Relaxed surfaces of Ho2PdO4 (Cmce)

Miller indices refer to the conventional cell with roughly a = 12.0 Å, b = 5.6 Å, c = 5.6 Å. A slab's termination, or an adsorbate's site, needn't be the most stable one. Unless it was free, the lattice is the bulk crystal's, which may come from another functional.

A (311) slab (16 Ho, 32 O and 8 Pd atoms), relaxed in r2SCAN+rVV10:
56
Lattice="7.8082 0 0 1.9484 8.307 0 0 0 26.4159" pbc="T T F"
O 7.636 7.242 8.077
O 7.74 2.044 8.359
O 3.991 2.127 8.466
O 2.044 5.908 8.668
Ho 9.519 8.208 9.027
Ho 4.108 0.036 9.095
Ho 1.911 2.652 9.119
Pd 7.902 5.579 9.101
Ho 5.925 2.889 9.204
Pd 3.886 5.475 9.152
O 5.901 5.164 9.447
O 1.919 0.528 9.594
O 5.88 0.854 10.038
O 8.42 4.026 10.396
O 3.31 4.09 10.465
O 1.937 7.57 11.153
O 5.832 7.665 11.17
O 5.885 3.227 11.505
Ho 1.932 5.436 11.744
Ho 5.846 5.502 11.748
Pd 7.846 2.734 11.818
Pd 3.927 2.751 11.811
Ho 1.916 0.032 11.861
Ho 5.856 0.003 12.045
O 1.982 2.309 12.187
O 3.91 6.213 12.539
O 7.78 6.174 12.492
O 4.444 1.389 13.213
O 7.265 1.364 13.203
O 1.941 4.847 13.877
O 5.878 4.885 13.924
O 1.92 0.443 14.229
Ho 5.854 2.75 14.371
Pd 3.864 0.018 14.598
Pd 7.782 0.001 14.605
Ho 1.986 2.72 14.554
Ho 3.918 5.623 14.672
Ho 7.812 5.557 14.668
O 7.774 7.832 14.911
O 7.827 3.394 15.246
O 3.913 3.489 15.263
O 2.54 6.969 15.951
O 5.238 7.033 16.019
O 5.83 1.899 16.378
O 1.983 2.224 16.822
O 7.757 5.895 16.969
Ho 7.733 8.17 17.212
Ho 1.991 0.101 17.297
Ho 7.601 2.716 17.321
Pd 5.756 5.481 17.315
Pd 1.964 5.584 17.264
Ho 4.139 2.851 17.389
O 3.806 5.151 17.748
O 7.719 0.625 17.95
O 3.97 0.708 18.057
O 6.023 3.818 18.339

A (111) slab (12 Ho, 24 O and 6 Pd atoms), relaxed in r2SCAN+rVV10 with the first 17 atoms held:
42
Lattice="6.5067 0 0 2.344 7.4481 0 0 0 26.0991" pbc="T T F"
O 4.447 2.733 10.947
O 5.575 6.394 11.017
O 1.926 5.533 11.376
Pd 0 0 11.909
Pd 1.172 3.724 11.909
O 6.924 1.915 12.441
O 3.276 1.054 12.8
O 4.403 4.715 12.87
Ho 4.812 2.579 13.173
Ho 5.984 6.303 13.173
O 7.261 4.442 13.762
O 8.096 7.096 13.762
Ho 1.695 1.512 14.35
Ho 2.867 5.236 14.35
O 3.231 3.036 14.723
O 4.447 6.824 14.653
O 6.089 2.176 15.082
O 1.104 1.701 7.778
Pd 2.108 3.35 8.245
Pd 3.325 7.223 8.251
O 2.699 5.292 8.699
O 4.508 0.597 9.135
O 5.717 4.377 9.099
Ho 5.999 2.221 9.445
Ho 7.161 5.923 9.523
O 0.825 0.384 10.14
O 1.634 2.944 10.137
Ho 2.962 1.122 10.609
Ho 4.07 4.852 10.556
Pd 5.305 0.389 15.634
Pd 6.465 4.08 15.636
O 6.901 6.007 16.268
O 2.023 1.37 16.532
O 3.271 5.161 16.505
Ho 3.654 2.922 16.917
Ho 4.792 6.717 16.851
O 4.823 0.993 17.471
O 5.721 3.814 17.465
Ho 6.977 1.894 17.875
Ho 1.797 5.588 17.936
O 2.044 3.465 18.348
O 3.218 7.165 18.395

A (310) slab (16 Ho, 32 O and 8 Pd atoms), relaxed in r2SCAN+rVV10:
56
Lattice="5.5195 0 0 0 10.1657 0 0 0 27.6833" pbc="T T F"
O 1.399 8.873 7.892
O 1.709 5.164 8.151
O 4.564 5.147 8.273
Ho 0.408 6.87 8.309
Pd 0.062 0.029 8.394
Ho 0.396 3.6 8.638
O 3.863 0.737 9.17
O 1.015 1.497 9.301
O 4.303 7.493 9.719
Ho 3.081 5.503 9.793
Ho 2.683 9.036 9.811
Pd 2.785 2.24 9.851
O 1.542 7.109 10.113
O 4.518 3.187 10.359
O 1.686 3.825 10.649
Ho 5.267 1.115 11.291
O 1.215 9.571 11.368
Pd 5.493 4.535 11.511
Ho 5.486 7.805 11.612
O 3.993 9.505 11.615
O 3.7 5.283 12.084
O 0.932 5.87 12.655
O 1.122 1.715 12.933
O 3.901 1.792 12.959
Ho 2.513 3.491 13.001
Ho 2.535 0.008 13.088
Pd 2.697 6.748 13.07
O 4.47 7.503 13.687
O 1.71 8.249 13.996
Ho 5.294 5.579 14.595
Pd 5.456 9.004 14.614
Ho 5.273 2.096 14.682
O 1.141 3.795 14.724
O 3.882 3.872 14.75
O 3.692 9.883 15.029
O 0.941 0.304 15.599
O 1.233 6.248 16.068
Ho 2.726 7.948 16.071
Pd 2.733 1.052 16.172
O 3.975 6.182 16.315
Ho 2.507 4.472 16.392
O 4.446 1.762 17.034
O 1.759 2.4 17.324
O 4.301 8.644 17.571
Pd 0.025 3.347 17.832
Ho 0.321 0.084 17.89
Ho 5.442 6.717 17.872
O 1.543 8.26 17.964
O 3.775 4.09 18.383
O 1.104 4.85 18.513
Ho 3.155 1.987 19.045
Pd 2.822 5.558 19.289
O 1.804 0.44 19.411
Ho 3.168 8.883 19.374
O 4.468 0.423 19.533
O 4.159 6.88 19.791

A (011) slab (24 Ho, 48 O and 12 Pd atoms), relaxed in r2SCAN+rVV10 with the first 41 atoms held:
84
Lattice="7.8082 0 0 0 11.7833 0 0 0 27.6503" pbc="T T F"
O 5.857 0 11.574
Pd 0 0 12.135
Pd 3.904 0 12.135
O 1.989 2.946 12.098
Ho 0 4.02 12.135
Ho 3.904 4.02 12.135
O 1.391 5.892 12.135
O 6.417 5.892 12.135
Ho 0 7.763 12.135
Ho 3.904 7.763 12.135
O 1.989 8.837 12.098
O 5.819 2.946 12.172
O 5.819 8.837 12.172
O 1.952 0 12.696
O 3.903 5.892 13.526
O 4.464 0 14.087
O 7.246 0 14.087
Ho 1.951 1.872 14.087
Ho 5.855 1.872 14.087
O 0.036 2.946 14.05
O 3.866 2.946 14.124
Pd 1.951 5.892 14.087
Pd 5.855 5.892 14.087
O 0.036 8.837 14.05
O 3.866 8.837 14.124
Ho 1.951 9.912 14.087
Ho 5.855 9.912 14.087
O 7.807 5.892 14.648
O 1.95 0 15.478
Pd 3.902 0 16.039
Pd 7.806 0 16.039
O 5.891 2.946 16.002
Ho 3.902 4.02 16.039
Ho 7.806 4.02 16.039
O 2.511 5.892 16.039
O 5.293 5.892 16.039
Ho 3.902 7.763 16.039
Ho 7.806 7.763 16.039
O 5.891 8.837 16.002
O 1.913 2.946 16.076
O 1.913 8.837 16.076
O 1.953 0 7.838
Pd 0.076 0 8.386
Pd 3.832 0 8.378
O 5.859 0 8.814
O -0.001 5.892 9.705
O 3.94 2.869 10.129
O 3.94 8.914 10.129
Ho 1.963 1.935 10.205
Ho 5.848 1.863 10.234
O 7.775 2.857 10.224
Pd 1.894 5.892 10.209
Pd 5.912 5.892 10.208
O 7.775 8.927 10.224
Ho 1.963 9.848 10.205
Ho 5.848 9.92 10.234
O 0.657 0 10.274
O 3.256 0 10.273
O 3.903 5.892 10.722
O 5.852 0 16.693
O 0.002 5.892 17.465
O 3.943 2.94 17.942
O 3.943 8.843 17.942
O 0.411 0 18.003
O 3.435 0 17.989
Ho 1.932 1.788 17.994
Ho 5.885 1.891 17.96
O 7.773 2.966 17.988
Pd 1.941 5.892 18.029
Pd 5.871 5.892 18.025
O 7.773 8.818 17.988
Ho 5.885 9.892 17.96
Ho 1.932 9.995 17.994
O 3.907 5.892 18.68
Ho 3.904 3.932 19.784
Ho 7.807 4.072 19.793
Ho 7.807 7.711 19.793
Ho 3.904 7.851 19.784
O 1.974 2.949 19.897
O 5.833 2.956 19.949
O 1.974 8.834 19.897
O 5.833 8.827 19.949
O 1.458 5.892 19.962
O 6.362 5.892 19.953

A (011) slab (24 Ho, 48 O and 12 Pd atoms), relaxed in r2SCAN+rVV10:
84
Lattice="7.8082 0 0 0 11.7833 0 0 0 26.2224" pbc="T T F"
O 1.951 0 7.866
O 5.875 3.015 8.159
O 1.925 3.074 8.226
O 2.49 5.892 8.188
O 5.421 5.892 8.186
O 1.925 8.709 8.226
O 5.875 8.768 8.159
Ho 7.781 3.986 8.349
Ho 3.923 4.103 8.349
Ho 3.923 7.681 8.349
Ho 7.781 7.798 8.349
Pd 0.068 0 8.385
Pd 3.837 0 8.372
O 5.856 0 8.831
O 0.021 5.892 9.488
Ho 1.965 1.9 10.081
Ho 5.838 1.871 10.108
Pd 1.992 5.892 10.115
Pd 5.863 5.892 10.124
Ho 1.965 9.883 10.081
Ho 5.838 9.912 10.108
O 3.935 2.961 10.152
O 7.771 2.959 10.198
O 3.935 8.822 10.152
O 7.771 8.824 10.198
O 0.611 0 10.299
O 3.314 0 10.295
O 3.925 5.892 10.682
O 5.856 0 11.603
O 1.983 2.926 12.076
O 5.823 2.943 12.149
Ho 3.899 4.016 12.149
O 1.377 5.892 12.079
O 6.449 5.892 12.091
Ho 3.899 7.767 12.149
O 5.823 8.841 12.149
O 1.983 8.857 12.076
Pd 3.92 0 12.202
Pd 7.792 0 12.197
Ho 0.004 4.017 12.166
Ho 0.004 7.766 12.166
O 1.952 0 12.777
O 3.903 5.892 13.446
Pd 1.935 5.892 14.02
Pd 5.871 5.892 14.026
O 4.478 0 14.143
O 7.214 0 14.132
Ho 1.956 1.875 14.073
Ho 5.851 1.875 14.056
O 0.032 2.949 14.073
O 3.872 2.966 14.146
O 0.032 8.834 14.073
O 3.872 8.818 14.146
Ho 1.956 9.908 14.073
Ho 5.851 9.909 14.056
O 7.807 5.892 14.619
O 1.93 0 15.541
O 2.541 5.892 15.928
O 5.244 5.892 15.923
O 5.892 2.932 16.025
O 5.892 8.851 16.025
Pd 3.863 0 16.108
Pd 7.801 0 16.098
O 1.92 2.93 16.07
Ho 0.017 4.021 16.114
Ho 3.89 3.992 16.142
Ho 0.017 7.762 16.114
Ho 3.89 7.792 16.142
O 1.92 8.853 16.07
O 5.834 0 16.734
O 7.807 5.892 17.391
Pd 5.787 5.892 17.837
Ho 1.932 1.789 17.873
Ho 5.882 1.906 17.874
Pd 2.018 5.892 17.85
Ho 5.882 9.877 17.874
Ho 1.932 9.994 17.873
O 0.434 0 18.037
O 3.365 0 18.035
O 3.93 2.818 17.996
O 3.93 8.966 17.996
O 7.788 2.877 18.063
O 7.788 8.907 18.063
O 3.904 5.892 18.357

A (100) slab (8 Ho, 16 O and 4 Pd atoms), relaxed in r2SCAN+rVV10:
28
Lattice="5.5195 0 0 0 5.5229 0 0 0 27.1233" pbc="T T F"
Pd 0 0 7.621
O 1.268 1.268 8.125
O 4.252 4.255 8.125
Ho 2.76 0 9.508
Ho 0 2.761 9.508
O 4.097 1.424 10.496
O 1.422 4.099 10.496
O 1.36 1.361 10.736
O 4.159 4.162 10.736
Ho 0 0 11.69
Ho 2.76 2.761 11.707
O 4.53 0.99 13.5
O 0.989 4.533 13.5
Pd 2.76 0 13.562
O 1.771 1.771 13.623
Pd 0 2.761 13.562
O 3.749 3.752 13.623
Ho 0 0 15.417
Ho 2.76 2.761 15.433
O 4.12 1.401 16.387
O 1.399 4.122 16.387
O 1.337 1.338 16.627
O 4.182 4.185 16.627
Ho 2.76 0 17.615
Ho 0 2.761 17.615
O 4.027 1.493 18.998
O 1.492 4.03 18.998
Pd 2.76 2.761 19.503

A (311) slab (24 Ho, 48 O and 12 Pd atoms), relaxed in r2SCAN+rVV10 with the first 30 atoms held:
84
Lattice="7.8082 0 0 1.9484 8.307 0 0 0 31.9537" pbc="T T F"
O 4.464 1.376 13.208
O 7.246 1.376 13.208
O 5.891 4.816 13.926
O 1.913 4.868 13.874
O 1.952 0.396 14.194
Ho 1.951 2.704 14.527
Ho 5.855 2.704 14.527
Pd 0 0 14.592
Pd 3.904 0 14.592
Ho 3.902 5.603 14.657
Ho 7.806 5.603 14.657
O 7.805 7.911 14.99
O 7.844 3.439 15.311
O 3.866 3.491 15.258
O 2.511 6.931 15.977
O 5.293 6.931 15.977
O 5.819 2.115 16.643
O 1.989 2.063 16.695
O 7.807 5.95 16.963
Ho 3.902 8.258 17.296
Ho 7.806 8.258 17.296
Ho 3.904 2.851 17.426
Ho 7.808 2.851 17.426
Pd 1.951 5.555 17.361
Pd 5.855 5.555 17.361
O 3.903 5.159 17.759
O 7.772 0.739 18.027
O 3.942 0.687 18.08
O 1.391 4.179 18.746
O 6.417 4.179 18.746
O 7.64 7.232 8.055
O 7.748 2.046 8.353
O 3.981 2.123 8.455
O 2.044 5.904 8.671
Ho 9.523 8.204 9.01
Ho 4.108 0.026 9.071
Ho 1.912 2.644 9.135
Pd 7.901 5.58 9.097
Ho 5.921 2.889 9.178
Pd 3.884 5.47 9.161
O 5.9 5.162 9.436
O 1.922 0.512 9.576
O 5.88 0.848 10.004
O 8.412 4.036 10.405
O 3.304 4.082 10.474
O 1.94 7.574 11.145
O 5.839 7.652 11.149
O 5.877 3.213 11.453
Ho 1.922 5.442 11.739
Ho 5.858 5.479 11.749
Ho 1.931 0.017 11.845
Pd 7.829 2.738 11.819
Pd 3.93 2.753 11.823
Ho 5.858 0.028 12.012
O 1.973 2.294 12.167
O 3.919 6.19 12.527
O 7.771 6.208 12.507
O 3.885 7.672 19.426
O 7.84 7.654 19.447
O 3.882 3.26 19.787
Ho 7.805 5.527 19.942
Pd 1.925 2.802 20.131
Pd 5.834 2.817 20.135
Ho 3.924 5.538 20.109
Ho 3.933 0.112 20.215
Ho 7.805 0.075 20.205
O 7.786 2.342 20.5
O 1.964 6.21 20.805
O 5.863 6.287 20.809
O 2.551 1.473 21.479
O 5.251 1.519 21.549
O 7.783 4.707 21.95
O 3.933 5.043 22.378
O 7.763 0.393 22.517
Pd 1.971 0.085 22.792
Ho 7.742 2.666 22.776
Ho 3.943 2.911 22.818
Ho 1.747 5.529 22.883
Ho 6.088 5.657 22.944
Pd 7.711 8.282 22.857
O 5.76 7.958 23.283
O 1.874 3.431 23.499
O 5.915 3.508 23.6
O 7.971 6.629 23.899

A (311) slab (16 Ho, 32 O and 8 Pd atoms), relaxed in r2SCAN+rVV10:
56
Lattice="7.801 0 0 1.9467 8.2945 0 0 0 26.3993" pbc="T T F"
O 7.628 7.233 8.058
O 7.732 2.046 8.337
O 3.989 2.128 8.445
O 2.042 5.898 8.644
Ho 9.511 8.198 9.009
Ho 4.104 0.039 9.079
Ho 1.909 2.657 9.094
Pd 3.882 5.47 9.136
Pd 7.895 5.574 9.086
Ho 5.921 2.891 9.187
O 5.896 5.165 9.435
O 1.917 0.537 9.58
O 5.876 0.856 10.021
O 8.41 4.021 10.382
O 3.306 4.085 10.451
O 1.936 7.559 11.136
O 5.826 7.658 11.156
O 5.879 3.223 11.487
Ho 1.929 5.426 11.736
Ho 5.841 5.495 11.738
Ho 1.913 0.037 11.849
Pd 7.838 2.733 11.808
Pd 3.924 2.75 11.801
Ho 5.851 0.008 12.029
O 1.979 2.313 12.186
O 3.906 6.205 12.528
O 7.773 6.169 12.485
O 4.441 1.389 13.205
O 7.259 1.363 13.194
O 1.939 4.841 13.871
O 5.872 4.877 13.914
O 1.919 0.438 14.214
Ho 5.848 2.743 14.37
Pd 3.861 0.019 14.591
Pd 7.775 0.001 14.598
Ho 1.985 2.715 14.551
Ho 3.915 5.62 14.663
Ho 7.805 5.551 14.662
O 7.767 7.823 14.912
O 7.82 3.388 15.243
O 3.909 3.487 15.263
O 2.539 6.961 15.948
O 5.235 7.025 16.017
O 5.823 1.895 16.379
O 1.982 2.215 16.82
O 7.75 5.881 16.964
Ho 7.725 8.155 17.212
Ho 1.989 0.094 17.305
Ho 7.595 2.712 17.32
Pd 5.751 5.472 17.313
Pd 1.963 5.576 17.263
Ho 4.135 2.847 17.39
O 3.803 5.148 17.755
O 7.71 0.623 17.954
O 3.967 0.705 18.063
O 6.018 3.813 18.342

A (311) slab (16 Ho, 32 O and 8 Pd atoms), relaxed in r2SCAN+rVV10 with the first 24 atoms held:
56
Lattice="7.801 0 0 1.9467 8.2945 0 0 0 25.7336" pbc="T T F"
O 5.848 3.146 10.755
Ho 1.947 5.45 11.086
Ho 5.847 5.45 11.086
Ho 1.949 0.053 11.217
Ho 5.85 0.053 11.217
Pd 3.898 2.751 11.152
Pd 7.799 2.751 11.152
O 1.948 2.356 11.548
O 7.761 6.236 11.817
O 3.933 6.185 11.868
O 4.459 1.376 12.534
O 7.24 1.376 12.534
O 1.912 4.86 13.2
O 5.884 4.81 13.251
O 1.95 0.395 13.52
Pd 0 0 13.916
Pd 3.9 0 13.916
Ho 1.949 2.699 13.851
Ho 5.85 2.699 13.851
Ho 3.898 5.596 13.982
Ho 7.799 5.596 13.982
O 7.798 7.9 14.313
O 7.836 3.434 14.633
O 3.863 3.485 14.582
O 7.768 2.12 7.732
O 1.946 6.12 7.727
O 3.929 2.071 7.762
Pd 3.837 5.573 8.26
Pd 7.846 5.588 8.252
Ho 5.86 8.273 8.402
Ho 9.734 8.253 8.386
Ho 1.935 2.802 8.531
Ho 5.858 2.874 8.513
O 5.843 5.183 8.662
O 1.954 0.67 9.011
O 5.843 0.636 9.068
O 3.355 4.146 9.786
O 8.333 4.148 9.79
O 1.979 7.597 10.448
O 5.812 7.644 10.432
O 2.505 6.964 15.272
O 5.313 6.975 15.294
O 1.999 1.908 15.911
O 5.792 1.993 15.872
O 7.803 5.935 16.314
Pd 1.958 5.51 16.587
Pd 5.85 5.502 16.598
Ho 7.755 8.259 16.617
Ho 3.923 8.239 16.691
Ho 7.8 2.752 16.764
Ho 3.888 2.872 16.778
O 3.904 5.215 16.874
O 7.761 0.634 17.358
O 3.923 0.678 17.439
O 1.763 3.912 17.6
O 6.043 3.915 17.621

A (111) slab (12 Ho, 24 O and 6 Pd atoms), relaxed in r2SCAN+rVV10 with the first 17 atoms held:
42
Lattice="6.4946 0 0 2.344 7.4405 0 0 0 26.0864" pbc="T T F"
O 4.441 2.729 10.944
O 5.57 6.388 11.012
O 1.926 5.528 11.372
Pd 0 0 11.903
Pd 1.172 3.72 11.903
O 6.912 1.913 12.435
O 3.269 1.053 12.795
O 4.398 4.711 12.863
Ho 4.805 2.576 13.167
Ho 5.977 6.296 13.167
O 7.249 4.438 13.755
O 8.084 7.09 13.755
Ho 1.69 1.511 14.342
Ho 2.862 5.231 14.342
O 4.441 6.816 14.646
O 3.226 3.034 14.714
O 6.077 2.174 15.074
O 1.105 1.697 7.768
Pd 2.11 3.344 8.236
Pd 3.327 7.213 8.242
O 2.697 5.285 8.691
O 4.492 0.598 9.123
O 5.705 4.374 9.088
Ho 5.985 2.219 9.432
Ho 7.15 5.918 9.515
O 0.818 0.383 10.131
O 1.628 2.944 10.128
Ho 2.953 1.122 10.605
Ho 4.064 4.848 10.552
Pd 5.298 0.388 15.629
Pd 6.458 4.076 15.631
O 6.896 6 16.262
O 2.019 1.37 16.526
O 3.267 5.155 16.499
Ho 4.789 6.708 16.845
Ho 3.651 2.918 16.909
O 4.818 0.989 17.467
O 5.718 3.812 17.462
Ho 6.97 1.891 17.878
Ho 1.798 5.581 17.935
O 2.049 3.46 18.348
O 3.222 7.155 18.395

A (110) slab (24 Ho, 48 O and 12 Pd atoms), relaxed in r2SCAN+rVV10:
84
Lattice="6.4946 0 0 0 11.0289 0 0 0 30.3256" pbc="T T F"
O 3.135 1.621 7.65
O 2.354 7.343 7.686
Pd 4.661 2.816 8.343
Ho 3.739 6.001 8.38
O 6.079 1.157 8.552
Ho 4.135 10.99 8.666
O 5.664 6.809 8.97
Ho 1.664 2.425 9.107
O 6.226 3.791 9.209
O 3.192 4.028 9.205
Ho 1.349 8.15 9.312
O 5.889 9.493 9.284
O 3.025 9.602 9.943
Pd 0.079 0.044 10.217
Pd 6.437 5.494 10.238
O 3.032 6.793 10.249
O 3.386 1.318 10.269
Ho 4.687 8.191 10.814
Ho 5.011 2.7 11.031
O 0.622 1.821 11.052
O 0.294 7.286 11.191
O 0.722 4.477 11.844
O 0.771 10.045 11.817
Ho 2.856 10.988 11.867
Ho 2.736 5.531 11.958
O 4.313 4.12 12.507
O 4.401 9.621 12.536
O 4.516 1.365 12.718
Pd 1.25 2.756 12.705
O 4.328 6.878 12.708
Pd 1.132 8.279 12.706
Ho 5.913 5.545 13.427
O 1.638 0.959 13.543
Ho 6.005 10.989 13.463
O 1.52 6.482 13.587
O 1.968 3.726 14.321
Ho 4.01 8.286 14.347
O 1.916 9.262 14.296
Ho 4.051 2.738 14.366
O 5.582 4.135 15.086
O 5.537 9.651 15.111
Pd 2.344 0 15.163
O 5.646 1.378 15.215
Pd 2.344 5.514 15.163
O 5.6 6.894 15.239
O 2.772 1.767 16.029
Ho 0.678 2.743 15.978
O 2.72 7.303 16.004
Ho 0.636 8.291 15.96
O 3.168 4.547 16.739
O 3.05 10.07 16.783
Ho 5.178 0.04 16.863
Ho 5.27 5.483 16.899
Pd 3.556 2.75 17.619
O 0.36 4.151 17.617
Pd 3.438 8.273 17.621
O 0.171 9.664 17.608
O 0.287 1.408 17.79
O 0.375 6.909 17.819
Ho 1.952 5.498 18.368
Ho 1.831 0.041 18.458
O 3.917 0.984 18.509
O 3.966 6.552 18.482
O 4.393 3.743 19.135
Ho 6.172 8.329 19.294
O 4.066 9.208 19.273
Ho 0.001 2.838 19.512
O 1.656 4.236 20.077
Pd 4.745 5.535 20.087
O 1.302 9.711 20.057
Pd 4.609 10.984 20.109
O 1.663 1.427 20.382
O 5.293 1.536 21.041
Ho 3.339 2.879 21.014
O 1.496 7.001 21.12
O 4.957 7.238 21.117
Ho 3.024 8.603 21.219
O 5.519 4.219 21.355
Ho 0.553 0.039 21.659
O 5.103 9.872 21.773
Ho 0.949 5.028 21.946
Pd 0.027 8.213 21.982
O 2.334 3.686 22.639
O 1.553 9.408 22.675
